Relaxed surfaces of MgZr2N3 (C2/m)

Miller indices refer to the conventional cell with roughly a = 5.6 Å, b = 9.7 Å, c = 5.6 Å, beta = 109.4°. A slab's termination, or an adsorbate's site, needn't be the most stable one. Unless it was free, the lattice is the bulk crystal's, which may come from another functional.

A (131) slab (10 Mg, 30 N and 20 Zr atoms), relaxed in r2SCAN:
60
Lattice="7.1582 0 0 2.8487 8.5916 0 0 0 24.0997" pbc="T T F"
N 1.739 1.804 7.488
N 4.65 3.259 7.54
N 7.502 4.6 7.484
N 3.262 6.07 7.52
N 6.02 7.492 7.539
N 6.139 0.377 7.561
Mg 3.917 1.039 7.586
Zr 6.788 2.491 7.635
Zr 2.474 3.927 7.624
Zr 5.407 5.388 7.614
Mg 8.206 6.813 7.578
Zr 3.94 8.248 7.598
N 6.796 2.501 9.735
N 2.485 3.922 9.707
N 5.36 5.355 9.7
N 3.923 8.242 9.693
Zr 6.056 0.322 9.819
N 3.931 1.078 9.784
Mg 1.786 1.772 9.805
Zr 4.633 3.162 9.837
Mg 7.5 4.662 9.801
N 8.209 6.778 9.752
Zr 3.153 6.1 9.853
Zr 6.128 7.54 9.859
N 1.78 1.767 12.025
Zr 6.798 2.507 12.05
Zr 2.523 3.948 12.017
N 7.495 4.641 12.041
Mg 5.362 5.369 12.038
N 3.266 6.115 12.048
Zr 8.222 6.803 12.05
N 6.1 0.373 12.059
Zr 3.914 1.066 12.083
N 4.657 3.248 12.074
N 6.02 7.491 12.051
Mg 3.924 8.237 12.061
Zr 3.158 6.065 14.241
Zr 6.133 7.506 14.247
Mg 6.095 0.352 14.299
Zr 1.804 1.853 14.263
Mg 4.651 3.242 14.294
N 2.507 3.936 14.315
Zr 7.539 4.692 14.281
N 8.235 6.827 14.348
N 3.952 1.092 14.393
N 6.799 2.513 14.365
N 5.363 5.364 14.406
N 3.926 8.251 14.4
Zr 3.963 1.087 16.475
Zr 6.807 2.523 16.464
Mg 2.52 3.975 16.513
N 7.456 4.637 16.539
Zr 5.346 5.358 16.502
Mg 8.238 6.792 16.522
Zr 3.879 8.218 16.485
N 6.094 0.414 16.616
N 1.787 1.755 16.56
N 4.698 3.21 16.612
N 3.266 6.113 16.56
N 6.024 7.536 16.579

A (10-1) slab (10 Mg, 30 N and 20 Zr atoms), relaxed in r2SCAN:
60
Lattice="6.4026 0 0 0 9.6138 0 0 0 24.0623" pbc="T T F"
N 1.659 0 7.523
N 4.724 0 7.523
N 1.604 3.232 7.524
N 4.757 3.246 7.473
N 1.604 6.382 7.524
N 4.757 6.368 7.473
Zr 3.201 1.598 7.58
Mg 6.371 1.578 7.563
Zr 3.199 4.807 7.643
Zr 6.349 4.807 7.615
Zr 3.201 8.016 7.58
Mg 6.371 8.036 7.563
N 3.188 1.612 9.679
N 6.369 1.615 9.741
N 3.167 4.807 9.733
N 6.375 4.807 9.708
N 3.188 8.002 9.679
N 6.369 7.998 9.741
Zr 1.549 0 9.821
Zr 4.842 0 9.814
Zr 1.54 3.15 9.816
Mg 4.781 3.185 9.789
Mg 4.781 6.429 9.789
Zr 1.54 6.463 9.816
N 1.636 0 12.026
N 4.748 0 12.037
Mg 3.192 1.6 12.031
Zr 6.393 1.617 12.031
N 4.765 3.196 12.01
Zr 3.192 4.807 12.031
Zr 6.393 4.807 12.031
N 4.765 6.418 12.01
Mg 3.192 8.014 12.031
Zr 6.393 7.997 12.031
N 1.619 3.196 12.052
N 1.619 6.418 12.052
Zr 1.542 0 14.248
Zr 4.835 0 14.242
Zr 4.844 3.15 14.246
Zr 4.844 6.463 14.246
N 0.015 1.615 14.322
Mg 1.603 3.185 14.273
N 3.217 4.807 14.329
Mg 1.603 6.429 14.273
N 0.015 7.998 14.322
N 3.195 1.612 14.383
N 0.009 4.807 14.354
N 3.195 8.002 14.383
Zr 0.035 4.807 16.448
Zr 3.184 4.807 16.42
N 1.659 0 16.539
N 4.725 0 16.54
Mg 0.012 1.578 16.5
Zr 3.183 1.598 16.482
N 4.78 3.232 16.538
N 4.78 6.382 16.538
Mg 0.012 8.036 16.5
Zr 3.183 8.016 16.482
N 1.627 3.246 16.589
N 1.627 6.368 16.589
